Relaxed point defects in ZnInGeAs3 (Cm)

Each is one defect in a periodic cell, named by the atoms that it adds and removes. Nearby atoms may have rearranged, and its site needn't be the most stable one. Unless it was free, the lattice is the bulk crystal's, which may come from another functional.

One Zn vacancy (As24Ge8In8Zn7), relaxed in r2SCAN+rVV10:
47
Lattice="2.4732 8.1638 -5.2507 2.4732 -8.1638 -5.2507 -16.0037 0 5.2662" pbc="T T T"
As 1.222 0 -7.379
Ge -1.191 0 -7.148
As -1.886 -2.029 -5.854
As -8.921 0 -5.888
As -1.886 2.029 -5.854
Zn -4.287 -2.039 -5.253
Zn 2.471 0 -5.258
Zn -4.287 2.039 -5.253
Zn 2.447 -4.18 -5.217
Zn 2.447 4.18 -5.217
As -11.447 -1.791 -4.132
As -4.816 0 -4.05
As -11.447 1.791 -4.132
As -4.772 -4.09 -4.036
As -4.772 4.09 -4.036
In -7.438 0 -3.679
In -0.478 -6.127 -3.613
In -7.366 -4.071 -3.59
In -7.366 4.071 -3.59
In -0.478 6.127 -3.613
In -0.591 -1.944 -3.518
In -0.591 1.944 -3.518
As -8.04 -6.117 -2.099
As -1.233 -4.083 -2.119
As -8.043 -2.021 -2.107
As -8.043 2.021 -2.107
As -1.233 4.083 -2.119
As -8.04 6.117 -2.099
Ge -10.462 -6.17 -1.858
Ge -3.651 -4.092 -1.892
Ge -10.469 -2.04 -1.937
Ge -3.625 0 -1.937
As -1.196 0 -1.856
Ge -10.469 2.04 -1.937
Ge -3.651 4.092 -1.892
Ge -10.462 6.17 -1.858
As -11.163 -4.095 -0.636
As -4.352 -2.037 -0.632
As -11.137 0 -0.621
As -4.352 2.037 -0.632
As -11.163 4.095 -0.636
Zn -6.745 -2.044 -0.02
Zn -6.745 2.044 -0.02
As -14.014 -2.076 1.225
As -7.236 0 1.203
As -14.014 2.076 1.225
In -9.82 0 1.676

Li in place of one Zn atom (As24Ge8In8LiZn7, charge +1), relaxed in r2SCAN+rVV10:
48
Lattice="2.4732 8.1638 -5.2507 2.4732 -8.1638 -5.2507 -11.0573 0 -5.2352" pbc="T T T"
As -6.642 1.355 -14.385
As -6.656 -1.384 -14.345
As -3.096 -2.002 -12.607
As -3.103 2.036 -12.6
Ge -5.492 -1.897 -12.265
Ge -5.51 1.945 -12.287
As -6.141 -4.085 -11.154
As -6.149 4.132 -11.148
As -6.175 0.028 -10.878
Zn -1.817 -2.059 -10.508
Zn -1.814 2.056 -10.505
As -2.29 -4.092 -9.303
As -9.073 -2.077 -9.278
As -2.251 -0.003 -9.321
As -9.078 2.114 -9.274
As -2.292 4.086 -9.298
In -4.854 -4.107 -8.837
In 1.84 -2.001 -8.802
In 1.85 1.938 -8.824
In -4.852 4.13 -8.836
In -4.768 0.011 -8.689
As 1.196 4.078 -7.454
As 1.183 -4.139 -7.428
As -5.481 -2.091 -7.349
As 1.135 -0.022 -7.283
As -5.473 2.112 -7.35
Ge -1.229 -4.091 -7.154
Ge -7.872 -2.011 -7.188
Ge -7.864 2.059 -7.195
Ge -1.218 4.058 -7.155
Ge -1.246 -0.013 -7.146
As -8.519 0.032 -5.969
As -1.91 -6.142 -5.89
As -1.941 -2.057 -5.91
As -1.931 2.034 -5.901
As -1.906 6.105 -5.887
Zn 2.541 -3.927 -5.466
Zn 2.527 3.968 -5.465
Zn -4.291 -2.045 -5.214
Zn 2.457 0.021 -5.221
Zn -4.285 2.038 -5.214
As -4.823 -0.003 -4.062
In -0.613 -2.027 -3.658
In -7.377 0.023 -3.606
In -0.611 1.976 -3.638
As -1.358 -0.032 -2.207
Ge -3.724 -0.019 -1.945
Li 0.227 -0.072 -0.491

Li in place of one Zn atom (As48Ge16In16LiZn15, charge -1), relaxed in r2SCAN+rVV10:
96
Lattice="4.9464 8.1638 -10.5014 -4.9464 8.1638 10.5014 11.0573 8.1638 5.2352" pbc="T T T"
As 7.951 10.198 -7.372
Ge 5.536 10.228 -7.17
As 4.853 8.166 -5.894
As 4.849 12.257 -5.87
As 11.626 14.293 -5.898
Zn 9.228 10.204 -5.276
As 1.982 6.123 -4.056
As 1.981 10.205 -4.056
As 8.755 12.244 -4.066
In 6.167 8.167 -3.605
In 6.182 12.25 -3.592
In 12.986 14.283 -3.609
As 5.49 6.124 -2.125
As 5.488 10.208 -2.121
As 12.251 12.256 -2.13
As 5.505 14.285 -2.119
As 12.263 16.331 -2.139
Ge 3.081 6.112 -1.913
Ge 3.078 10.217 -1.912
Ge 9.848 12.244 -1.921
Ge 3.099 14.311 -1.906
Ge 9.86 16.329 -1.924
As 2.365 8.164 -0.653
As 2.354 16.33 -0.669
As 2.37 4.073 -0.639
As 9.143 10.208 -0.647
As 2.367 12.258 -0.64
As 9.145 14.289 -0.645
As 9.144 18.368 -0.646
Zn 6.753 6.124 -0.018
Zn 6.754 10.205 -0.013
Zn 13.513 12.237 -0.02
Zn 6.757 14.293 -0.006
Zn 13.526 16.328 -0.028
Zn 6.756 18.364 -0.003
As -0.462 2.009 1.199
As -0.487 6.128 1.2
As 6.236 8.164 1.172
As -0.486 10.202 1.198
As 6.274 12.247 1.192
As -0.465 14.322 1.201
As 6.26 16.328 1.2
In 3.67 8.164 1.649
In 3.665 16.329 1.616
In 3.692 4.075 1.656
In 10.452 10.168 1.66
In 3.692 12.257 1.655
In 10.465 14.273 1.653
In 10.463 18.382 1.654
As 3.013 6.122 3.132
As 9.75 8.164 3.143
As 3.012 10.21 3.129
As 9.789 12.234 3.133
As 3.004 14.298 3.13
As 9.779 16.328 3.117
As 9.787 20.423 3.131
Ge 0.605 6.124 3.346
Ge 7.367 8.162 3.291
Ge 0.605 10.204 3.344
Ge 7.38 12.241 3.333
Ge 0.589 14.265 3.332
Ge 7.372 16.328 3.332
Ge 7.379 20.414 3.332
As -0.097 8.165 4.62
As 6.679 10.198 4.603
As -0.098 12.235 4.63
As 6.674 14.286 4.607
As 6.674 18.371 4.607
Zn 4.295 6.123 5.234
Li 11.047 8.166 5.204
Zn 4.294 10.206 5.231
Zn 4.282 14.291 5.226
Zn 11.041 16.328 5.23
Zn 11.037 12.227 5.266
Zn 11.032 20.433 5.265
As 3.809 8.165 6.437
As 3.81 12.248 6.434
As 3.801 16.329 6.436
As -2.966 6.124 6.457
As -2.967 10.205 6.459
In 1.234 8.165 6.91
In 8.04 10.212 6.891
In 1.236 12.243 6.907
In 7.995 14.284 6.903
In 7.996 18.375 6.903
As 0.56 10.21 8.383
As 7.305 12.24 8.371
As 7.306 16.33 8.373
Ge -1.846 10.184 8.596
Ge 4.901 12.249 8.58
Ge 4.897 16.329 8.578
As 4.196 14.286 9.853
Zn 8.568 12.253 10.481
Zn 8.569 16.33 10.487
As 1.327 12.248 11.693
In 5.506 14.323 12.159

Mg in place of one In atom (As48Ge16In15MgZn16, charge -1), relaxed in r2SCAN+rVV10:
96
Lattice="4.9464 8.1638 -10.5014 -4.9464 8.1638 10.5014 11.0573 8.1638 5.2352" pbc="T T T"
As 7.972 10.119 -7.387
Ge 5.595 10.206 -7.155
As 4.859 8.166 -5.884
As 4.863 12.243 -5.883
As 11.629 14.292 -5.892
Zn 9.221 10.212 -5.293
Zn 2.479 8.165 -5.244
As 8.763 12.241 -4.058
As 1.993 6.12 -4.046
As 1.994 10.21 -4.045
In 6.186 8.167 -3.599
In 6.184 12.259 -3.591
In 12.961 14.294 -3.601
As 5.504 6.126 -2.119
As 5.506 10.209 -2.118
As 12.27 12.25 -2.13
As 5.494 14.292 -2.108
As 12.266 16.333 -2.119
Ge 3.096 6.113 -1.903
Ge 3.097 10.218 -1.903
Ge 9.863 12.252 -1.917
Ge 3.077 14.313 -1.912
Ge 9.858 16.331 -1.918
As 2.4 4.073 -0.623
As 2.397 8.167 -0.634
As 9.154 10.211 -0.64
As 2.4 12.26 -0.624
As 9.151 14.289 -0.645
As 2.428 16.329 -0.622
As 9.149 18.374 -0.645
Zn 0.011 4.077 0
Zn 6.762 6.117 -0.003
Zn 0.013 8.168 0.008
Zn 6.765 10.217 -0.002
Zn 0.012 12.256 0.003
Zn 6.767 14.321 0.01
Zn 6.764 18.345 0.006
As -0.469 2.034 1.204
As -0.472 6.123 1.204
As 6.288 8.167 1.191
As -0.473 10.211 1.206
As 6.277 12.259 1.194
As -0.469 14.298 1.206
As 6.258 16.333 1.213
Mg 3.726 16.329 1.622
In 3.698 4.025 1.704
In 3.711 8.166 1.664
In 10.48 10.206 1.654
In 3.697 12.307 1.703
In 10.471 14.295 1.653
In 10.472 18.368 1.653
As 3.028 6.116 3.128
As 9.796 8.168 3.136
As 3.029 10.217 3.128
As 9.793 12.251 3.128
As 3.025 14.377 3.115
As 9.805 16.333 3.142
As 9.794 20.413 3.13
Ge 0.622 6.121 3.349
Ge 7.388 8.167 3.331
Ge 0.623 10.209 3.35
Ge 7.383 12.252 3.33
Ge 0.648 14.287 3.347
Ge 7.392 16.331 3.301
Ge 7.384 20.41 3.332
As -0.082 8.166 4.621
As 6.683 10.208 4.61
As -0.084 12.252 4.618
As 6.68 14.296 4.601
As 6.681 18.367 4.602
Zn -2.468 4.081 5.243
Zn 4.291 6.121 5.239
Zn -2.472 8.166 5.247
Zn 4.293 10.211 5.239
Zn -2.468 12.248 5.244
Zn 4.275 14.286 5.208
As -2.952 6.119 6.439
As 3.814 8.166 6.44
As -2.952 10.211 6.44
As 3.818 12.256 6.442
As 3.819 16.331 6.436
In 1.238 8.167 6.922
In 8.016 10.206 6.9
In 1.239 12.24 6.909
In 8.004 14.293 6.891
In 8.004 18.371 6.892
As 0.546 10.208 8.39
As 7.323 12.251 8.371
As 7.318 16.332 8.373
Ge -1.87 10.183 8.591
Ge 4.916 12.246 8.584
Ge 4.907 16.331 8.581
As 4.206 14.288 9.861
Zn -4.895 8.165 10.486
As 1.331 12.239 11.696
In 5.534 14.292 12.156

One As vacancy (As23Ge8In8Zn8, atomic moments summing to 0.6 μB), relaxed in r2SCAN+rVV10:
47
Lattice="2.4732 8.1638 -5.2507 2.4732 -8.1638 -5.2507 -11.0573 0 -5.2352" pbc="T T T"
Zn -5.887 0.021 -15.426
As -3.083 -2.054 -12.629
As -3.079 2.052 -12.632
Ge -5.498 -2.039 -12.415
Ge -5.492 2.05 -12.398
As -6.219 -4.063 -11.133
As -6.187 0.002 -11.132
As -6.21 4.082 -11.12
Zn -1.834 -2.052 -10.507
Zn -8.563 -0.002 -10.506
Zn -1.819 2.039 -10.514
As -9.107 -6.063 -9.282
As -2.276 -4.087 -9.282
As -9.134 -2.018 -9.292
As -2.301 -0.001 -9.318
As -9.114 2.031 -9.306
As -2.264 4.073 -9.283
As -9.109 6.09 -9.304
In -4.857 -4.072 -8.861
In -4.847 4.068 -8.852
In 1.829 -2.129 -8.827
In -4.875 0.001 -8.824
In 1.827 2.137 -8.83
As 1.216 -4.314 -7.438
As -5.556 -2.055 -7.358
As 1.212 0.002 -7.384
As 1.222 4.318 -7.427
As -5.548 2.051 -7.348
Ge -7.974 -2.059 -7.187
Ge -1.209 -0.011 -7.177
Ge -7.968 2.073 -7.186
Ge -1.185 -4.111 -7.116
Ge -1.177 4.089 -7.107
As -1.892 -6.166 -5.908
As -1.868 -2.017 -5.866
As -8.623 0.008 -5.906
As -1.883 1.998 -5.863
As -1.906 6.135 -5.896
Zn 2.418 -4.05 -5.316
Zn -4.267 -2.045 -5.255
Zn 2.431 4.067 -5.313
Zn -4.278 2.018 -5.236
As -4.729 -0.018 -4.025
In -7.297 -0.003 -3.568
In -0.663 -1.508 -3.475
In -0.632 1.554 -3.51
Ge -3.448 -0.028 -1.934

One As vacancy (As23Ge8In8Zn8, charge +2, atomic moments summing to 0.5 μB), relaxed in r2SCAN+rVV10:
47
Lattice="2.4732 8.1638 -5.2507 2.4732 -8.1638 -5.2507 -11.0573 0 -5.2352" pbc="T T T"
Ge -5.394 2.502 -12.666
As -3.125 -2.066 -12.584
As -3.096 2.001 -12.59
Ge -5.54 -2.144 -12.347
As -6.221 4.212 -11.161
As -6.209 -4.192 -11.134
Zn -1.822 -2.053 -10.527
Zn -1.816 2.083 -10.477
As -9.135 -6.224 -9.288
As -2.251 -4.091 -9.308
As -9.052 -2.115 -9.322
As -2.258 0.001 -9.335
As -9.037 2.056 -9.316
As -2.287 4.111 -9.302
As -9.067 6.103 -9.258
In -4.822 -4.13 -8.904
In 1.89 -2.093 -8.868
In -4.855 4.12 -8.887
In 1.81 2.088 -8.839
In -4.676 -0.021 -8.442
As 1.201 -4.114 -7.368
As -5.576 -2.15 -7.366
As 1.237 -0.02 -7.427
As -5.573 2.111 -7.375
As 1.179 4.116 -7.368
Ge -7.978 -1.949 -7.182
Ge -1.167 -0.011 -7.17
Ge -7.977 1.996 -7.166
Ge -1.207 -4.1 -7.149
Ge -1.227 4.087 -7.149
As -1.927 -6.139 -5.906
As -1.906 -2.04 -5.911
As -8.667 0.013 -5.885
As -1.9 2.023 -5.904
As -1.92 6.123 -5.888
Zn 2.483 -4.161 -5.286
Zn -4.276 -2.023 -5.26
Zn -4.274 2.027 -5.259
Zn 2.45 4.09 -5.295
Zn 2.491 8.085 -5.294
Zn 2.086 -0.031 -5.177
As -4.795 0 -4.058
In -0.596 -2.034 -3.617
In -7.368 -0.058 -3.582
In -0.582 2.029 -3.613
As -1.259 -0.004 -2.124
Ge -3.676 -0.016 -1.923

One As vacancy (As23Ge8In8Zn8, atomic moments summing to 0.6 μB), relaxed in HSE06:
47
Lattice="2.4732 8.1638 -5.2507 2.4732 -8.1638 -5.2507 -11.0573 0 -5.2352" pbc="T T T"
Zn -6.096 0.005 -15.668
As -6.515 -1.98 -14.306
As -6.528 1.972 -14.29
As -3.084 -2.046 -12.561
As -3.095 2.049 -12.57
Ge -5.473 -2.028 -12.086
Ge -5.47 2.014 -12.076
As -6.129 -4.217 -11.085
As -6.138 4.2 -11.101
Zn -1.765 -2.028 -10.493
Zn -1.766 2.066 -10.499
Zn -8.519 -4.206 -10.423
Zn -8.536 4.191 -10.445
In -5.104 0.021 -9.594
As -2.393 0.019 -9.371
As -2.296 -4.101 -9.317
As -9.037 -2.105 -9.294
As -9.036 2.101 -9.285
As -2.316 4.13 -9.329
In -4.87 -4.07 -8.778
In 1.95 -2.074 -8.798
In 1.938 2.049 -8.791
In -4.897 4.076 -8.782
As -5.529 -1.849 -7.593
As -5.526 1.848 -7.572
As 1.098 -0.018 -7.431
As 1.236 -4.113 -7.328
As 1.216 4.102 -7.348
Ge -1.183 -4.107 -7.181
Ge -7.901 -1.988 -7.168
Ge -1.321 0.004 -7.212
Ge -7.905 1.977 -7.16
Ge -1.198 4.122 -7.192
As -1.842 -6.117 -5.852
As -1.898 -2.053 -5.907
As -8.637 -0.007 -5.872
As -1.896 2.067 -5.91
As -1.839 6.135 -5.853
Zn -4.317 -1.987 -5.356
Zn -4.308 2.012 -5.349
Zn 2.04 0.001 -5.179
As -4.788 0.006 -4.038
In -0.581 -2.044 -3.602
In -0.578 2.048 -3.606
In -7.362 0.003 -3.538
As -1.227 0.003 -2.104
Ge -3.644 0.009 -1.912

One As vacancy (As23Ge8In8Zn8, charge -1), relaxed in HSE06:
47
Lattice="2.4732 8.1638 -5.2507 2.4732 -8.1638 -5.2507 -11.0573 0 -5.2352" pbc="T T T"
Zn -6.094 0.01 -15.644
As -6.488 -1.981 -14.281
As -6.485 1.989 -14.267
As -3.123 -2.064 -12.582
As -3.103 2.057 -12.582
Ge -5.505 -1.951 -11.995
Ge -5.483 1.972 -11.997
As -6.121 -4.207 -11.121
As -6.116 4.209 -11.108
Zn -1.771 -2.04 -10.53
Zn -1.761 2.052 -10.525
Zn -8.506 -4.213 -10.427
Zn -8.507 4.218 -10.428
In -5.125 0.006 -9.647
As -2.403 0.007 -9.397
As -2.315 -4.103 -9.336
As -9.028 -2.098 -9.3
As -9.026 2.105 -9.288
As -2.324 4.109 -9.338
In -4.9 -4.086 -8.796
In 1.98 -2.07 -8.81
In 1.974 2.046 -8.805
In -4.903 4.075 -8.771
As -5.536 -1.844 -7.609
As -5.529 1.82 -7.594
As 1.093 -0.017 -7.448
As 1.236 -4.104 -7.333
As 1.235 4.088 -7.341
Ge -1.184 -4.112 -7.208
Ge -7.904 -1.987 -7.164
Ge -1.33 -0.004 -7.235
Ge -7.898 1.983 -7.153
Ge -1.184 4.117 -7.212
As -1.829 -6.124 -5.863
As -1.899 -2.061 -5.913
As -8.634 -0.003 -5.873
As -1.893 2.063 -5.921
As -1.828 6.127 -5.858
Zn -4.336 -2.008 -5.387
Zn -4.318 2.012 -5.367
Zn 2.03 0.008 -5.189
As -4.791 -0.003 -4.054
In -0.575 -2.055 -3.606
In -0.571 2.052 -3.61
In -7.372 -0.005 -3.523
As -1.22 -0.001 -2.106
Ge -3.641 -0.001 -1.928

One As vacancy (As23Ge8In8Zn8, charge +3), relaxed in HSE06:
47
Lattice="2.4732 8.1638 -5.2507 2.4732 -8.1638 -5.2507 -11.0573 0 -5.2352" pbc="T T T"
Ge -5.371 -2.57 -12.686
Ge -5.367 2.572 -12.686
As -3.085 -2.03 -12.586
As -3.086 2.028 -12.593
As -6.187 -4.232 -11.131
As -6.194 4.232 -11.141
Zn -1.801 -2.072 -10.457
Zn -1.802 2.089 -10.462
As -9.139 -6.179 -9.265
As -2.241 -4.11 -9.269
As -9.063 -2.091 -9.294
As -2.258 0.007 -9.313
As -9.05 2.086 -9.295
As -2.258 4.121 -9.273
As -9.139 6.17 -9.275
In -4.79 -4.103 -8.882
In -4.809 4.102 -8.884
In 1.809 -2.109 -8.824
In 1.808 2.096 -8.824
In -4.635 0 -8.361
As 1.184 -4.139 -7.367
As -5.575 -2.142 -7.364
As 1.236 -0.007 -7.423
As -5.573 2.136 -7.357
As 1.17 4.125 -7.374
Ge -7.962 -1.953 -7.183
Ge -1.158 0 -7.164
Ge -7.963 1.952 -7.179
Ge -1.207 -4.088 -7.116
Ge -1.22 4.09 -7.122
As -1.906 -6.128 -5.887
As -1.887 -2.021 -5.9
As -8.642 0 -5.887
As -1.882 2.024 -5.898
As -1.905 6.135 -5.886
Zn 2.462 -4.108 -5.294
Zn -11.009 0 -5.293
Zn 2.452 4.103 -5.306
Zn -4.269 -2.013 -5.241
Zn 2.069 -0.005 -5.158
Zn -4.26 2.021 -5.236
As -4.797 0.003 -4.021
In -0.602 -2.028 -3.604
In -7.363 -0.002 -3.605
In -0.587 2.021 -3.606
As -1.267 -0.002 -2.123
Ge -3.671 0.002 -1.903

One As vacancy (As23Ge8In8Zn8, charge +1), loosely relaxed in HSE06:
47
Lattice="2.4732 8.1638 -5.2507 2.4732 -8.1638 -5.2507 -11.0573 0 -5.2352" pbc="T T T"
As -6.482 1.947 -14.196
Ge -5.39 -2.578 -12.638
As -3.079 2.114 -12.574
As -3.12 -1.942 -12.534
Ge -5.422 1.936 -11.947
As -6.177 -4.274 -11.091
As -6.115 4.174 -11.103
Zn -1.753 2.098 -10.511
Zn -8.524 4.108 -10.548
Zn -8.556 -8.09 -10.447
Zn -8.584 -4.236 -10.374
Zn -1.796 -2.055 -10.424
As -2.335 0.047 -9.365
As -2.288 -4.11 -9.266
As -9.054 -2.12 -9.277
In -4.978 0.32 -9.315
As -9.034 2.081 -9.299
As -2.31 4.161 -9.33
As -9.124 6.155 -9.269
In -4.858 -4.017 -8.788
In 1.824 -2.114 -8.782
In 1.975 2.028 -8.804
In -4.877 4.157 -8.785
As -5.531 -1.782 -7.642
As 1.126 -0.011 -7.42
As -5.535 2.04 -7.413
As 1.198 4.078 -7.387
As 1.232 -4.152 -7.299
Ge -7.891 -2.011 -7.179
Ge -1.29 0.016 -7.196
Ge -7.927 1.932 -7.173
Ge -1.208 4.124 -7.186
Ge -1.18 -4.092 -7.139
As -1.898 -2.03 -5.893
As -8.644 -0.034 -5.881
As -1.892 2.069 -5.907
As -1.886 6.138 -5.872
As -1.837 -6.111 -5.835
Zn -4.319 -1.966 -5.397
Zn -4.275 2.014 -5.253
Zn 2.049 -0.028 -5.165
As -4.801 -0.009 -4.025
In -0.595 -2.041 -3.588
In -7.372 0.094 -3.566
In -0.576 2.039 -3.61
As -1.242 0.006 -2.105
Ge -3.657 0.018 -1.901

One As vacancy (As23Ge8In8Zn8, charge -3), loosely relaxed in HSE06:
47
Lattice="2.4732 8.1638 -5.2507 2.4732 -8.1638 -5.2507 -11.0573 0 -5.2352" pbc="T T T"
Zn -6.107 -0.011 -15.718
As -3.192 -2.04 -12.619
As -3.191 2.033 -12.606
Ge -5.642 -1.744 -12.18
Ge -5.652 1.74 -12.197
As -6.121 -4.049 -11.161
As -6.092 4.049 -11.152
Zn -8.495 -4.133 -10.549
Zn -1.86 -1.984 -10.535
Zn -1.846 1.992 -10.534
Zn -8.465 4.138 -10.532
In -5.28 0.014 -9.446
As -8.992 -6.104 -9.267
As -2.344 -4.062 -9.301
As -2.45 0.007 -9.264
As -2.329 4.064 -9.293
As -8.972 -2.11 -9.229
As -8.961 2.101 -9.237
As -8.997 6.099 -9.239
In 1.973 -2.03 -8.875
In 1.984 2.028 -8.87
In -4.96 -4.066 -8.778
In -4.939 4.057 -8.768
As 1.215 -4.062 -7.407
As -5.505 -1.897 -7.425
As 1.273 -0.004 -7.36
As -5.504 1.893 -7.405
As 1.233 4.06 -7.396
Ge -1.202 -4.086 -7.192
Ge -1.182 0.005 -7.224
Ge -1.185 4.084 -7.182
Ge -7.876 -2.063 -7.055
Ge -7.878 2.058 -7.054
As -1.882 -6.127 -5.878
As -1.855 -2.032 -5.887
As -8.623 -0.002 -5.861
As -1.854 2.038 -5.878
As -1.887 6.135 -5.885
Zn -4.295 -2.061 -5.28
Zn -4.293 2.065 -5.273
Zn 2.343 -0.011 -5.109
As -4.77 0 -4.059
In -0.525 -2.056 -3.602
In -0.512 2.055 -3.6
In -7.358 0.002 -3.523
As -1.242 -0.003 -2.149
Ge -3.663 0 -1.934

One As vacancy (As23Ge8In8Zn8, charge -2, atomic moments summing to 0.6 μB), relaxed in HSE06:
47
Lattice="2.4732 8.1638 -5.2507 2.4732 -8.1638 -5.2507 -11.0573 0 -5.2352" pbc="T T T"
Zn -6.101 -0.001 -15.676
As -3.168 -2.055 -12.594
As -3.157 2.05 -12.587
Ge -5.588 -1.863 -12.07
Ge -5.581 1.871 -12.078
As -6.123 -4.145 -11.148
As -6.1 4.148 -11.139
Zn -8.503 -4.176 -10.494
Zn -1.814 -2.015 -10.536
Zn -1.802 2.024 -10.531
Zn -8.482 4.181 -10.483
In -5.16 0.005 -9.504
As -2.33 -4.083 -9.323
As -9.001 -2.104 -9.269
As -2.401 0.007 -9.327
As -8.993 2.105 -9.267
As -2.326 4.086 -9.316
As -8.976 -6.135 -9.141
As -8.98 6.138 -9.135
In 1.975 -2.051 -8.851
In -4.93 -4.088 -8.794
In 1.979 2.044 -8.849
In -4.921 4.078 -8.776
As -5.516 -1.886 -7.51
As -5.514 1.87 -7.497
As 1.226 -4.082 -7.375
As 1.182 -0.006 -7.419
As 1.237 4.073 -7.369
Ge -1.193 -4.101 -7.205
Ge -1.248 -0.001 -7.221
Ge -1.182 4.102 -7.2
Ge -7.889 -2.011 -7.115
Ge -7.888 2.009 -7.108
As -1.856 -6.127 -5.878
As -1.872 -2.049 -5.899
As -8.629 -0.001 -5.863
As -1.871 2.051 -5.901
As -1.862 6.131 -5.878
Zn -4.308 -2.033 -5.329
Zn -4.303 2.033 -5.319
Zn 2.139 0 -5.159
As -4.789 -0.002 -4.055
In -0.549 -2.055 -3.601
In -0.539 2.054 -3.607
In -7.375 -0.002 -3.512
As -1.227 0 -2.127
Ge -3.649 -0.002 -1.936

One As vacancy (As23Ge8In8Zn8, charge +2, atomic moments summing to 0.5 μB), loosely relaxed in HSE06:
47
Lattice="2.4732 8.1638 -5.2507 2.4732 -8.1638 -5.2507 -11.0573 0 -5.2352" pbc="T T T"
Ge -5.371 2.573 -12.701
As -3.141 -2.07 -12.603
As -3.095 2.002 -12.602
Ge -5.54 -2.17 -12.356
As -6.186 -4.21 -11.141
As -6.202 4.232 -11.145
Zn -1.822 -2.067 -10.533
Zn -1.804 2.078 -10.477
As -9.143 -6.213 -9.276
As -2.267 -4.1 -9.294
As -9.067 -2.115 -9.31
As -2.254 -0.01 -9.33
As -9.049 2.06 -9.302
As -2.285 4.111 -9.3
As -9.073 6.101 -9.248
In -4.83 -4.132 -8.901
In 1.89 -2.096 -8.856
In -4.844 4.127 -8.876
In 1.802 2.084 -8.837
In -4.652 -0.022 -8.397
As 1.19 -4.116 -7.38
As -5.585 -2.162 -7.378
As 1.213 -0.023 -7.441
As -5.591 2.121 -7.39
As 1.167 4.111 -7.385
Ge -7.975 -1.952 -7.192
Ge -1.18 -0.008 -7.169
Ge -7.984 1.973 -7.165
Ge -1.228 4.089 -7.154
Ge -1.207 -4.099 -7.15
As -1.903 -6.141 -5.907
As -1.889 -2.039 -5.906
As -8.657 -0.006 -5.877
As -1.882 2.03 -5.898
As -1.902 6.123 -5.879
Zn 2.49 -4.147 -5.297
Zn -4.275 -2.016 -5.258
Zn -4.274 2.027 -5.263
Zn 2.449 4.09 -5.299
Zn 2.486 8.089 -5.292
Zn 2.074 -0.029 -5.18
As -4.804 0.006 -4.041
In -0.604 -2.036 -3.612
In -7.371 -0.059 -3.581
In -0.584 2.032 -3.607
As -1.268 -0.002 -2.139
Ge -3.675 -0.02 -1.924

Zn in place of one In atom (As24Ge8In7Zn9, charge -1), relaxed in HSE06:
48
Lattice="2.4732 8.1638 -5.2507 2.4732 -8.1638 -5.2507 -11.0573 0 -5.2352" pbc="T T T"
As -3.06 -1.925 -12.691
As -3.06 1.909 -12.691
Ge -5.447 -2.047 -12.407
Ge -5.447 2.041 -12.408
As -6.156 -4.085 -11.12
As -6.168 -0.002 -11.137
As -6.157 4.081 -11.12
Zn -8.559 -4.08 -10.489
Zn -1.841 -2.043 -10.549
Zn -8.57 -0.002 -10.496
Zn -1.841 2.042 -10.55
Zn -8.56 4.077 -10.489
As -9.058 -6.131 -9.278
As -2.307 -4.081 -9.301
As -9.063 -2.04 -9.261
As -2.299 -0.001 -9.296
As -9.064 2.035 -9.263
As -2.307 4.079 -9.302
As -9.056 6.128 -9.278
In 1.901 -2.05 -8.85
In 1.898 2.039 -8.85
In -4.882 -4.139 -8.797
In -4.877 -0.007 -8.829
In -4.882 4.127 -8.797
As 1.202 -4.083 -7.374
As -5.559 -2.06 -7.373
As 1.206 -0.007 -7.384
As -5.559 2.046 -7.375
As 1.201 4.069 -7.374
Ge -1.208 -4.079 -7.167
Ge -1.202 -0.004 -7.162
Ge -1.209 4.075 -7.167
Ge -7.964 -2.013 -7.12
Ge -7.964 2.007 -7.121
As -1.888 -6.125 -5.888
As -1.898 -2.037 -5.876
As -1.897 2.034 -5.878
As -1.888 6.124 -5.886
As -8.578 -0.001 -5.767
Zn -11.002 0 -5.262
Zn -4.31 -1.996 -5.228
Zn -4.309 1.997 -5.229
As -4.929 0.001 -4.008
In -0.582 -2.043 -3.581
Zn -7.366 -0.008 -3.588
In -0.583 2.032 -3.582
As -1.287 -0.007 -2.125
Ge -3.704 -0.003 -1.953

Zn in place of one In atom (As24Ge8In7Zn9, atomic moments summing to 0.6 μB), relaxed in HSE06:
48
Lattice="2.4732 8.1638 -5.2507 2.4732 -8.1638 -5.2507 -11.0573 0 -5.2352" pbc="T T T"
As -3.065 -1.924 -12.682
As -3.059 1.907 -12.681
Ge -5.462 -2.043 -12.405
Ge -5.458 2.017 -12.409
As -6.159 -4.079 -11.125
As -6.181 -0.007 -11.131
As -6.154 4.066 -11.132
Zn -8.566 -4.071 -10.486
Zn -1.836 -2.03 -10.545
Zn -1.84 2.056 -10.546
Zn -8.561 4.07 -10.485
As -9.053 -6.124 -9.285
As -2.307 -4.075 -9.293
As -9.066 -2.032 -9.265
As -2.299 0.012 -9.283
As -9.065 2.037 -9.259
As -2.311 4.1 -9.291
As -9.051 6.125 -9.285
In 1.899 -2.049 -8.853
In -4.879 -4.143 -8.805
In -4.878 -0.01 -8.83
In 1.902 2.041 -8.85
In -4.888 4.126 -8.806
As 1.21 -4.076 -7.374
As -5.564 -2.068 -7.368
As 1.216 -0.005 -7.389
As -5.565 2.047 -7.369
As 1.212 4.069 -7.374
Ge -1.204 -4.063 -7.158
Ge -1.194 0.013 -7.154
Ge -1.201 4.087 -7.16
Ge -7.975 -2.027 -7.123
Ge -7.975 2.009 -7.115
As -1.888 -6.106 -5.888
As -1.896 -2.017 -5.878
As -1.895 2.049 -5.88
As -1.889 6.137 -5.895
As -8.579 -0.01 -5.777
Zn -11.013 0 -5.259
Zn 2.474 0.004 -5.258
Zn -4.313 -1.985 -5.236
Zn -4.306 2.005 -5.238
As -4.939 0.017 -3.991
In -0.584 -2.044 -3.582
Zn -7.379 -0.013 -3.597
In -0.585 2.039 -3.583
As -1.273 -0.002 -2.129
Ge -3.693 0.015 -1.936
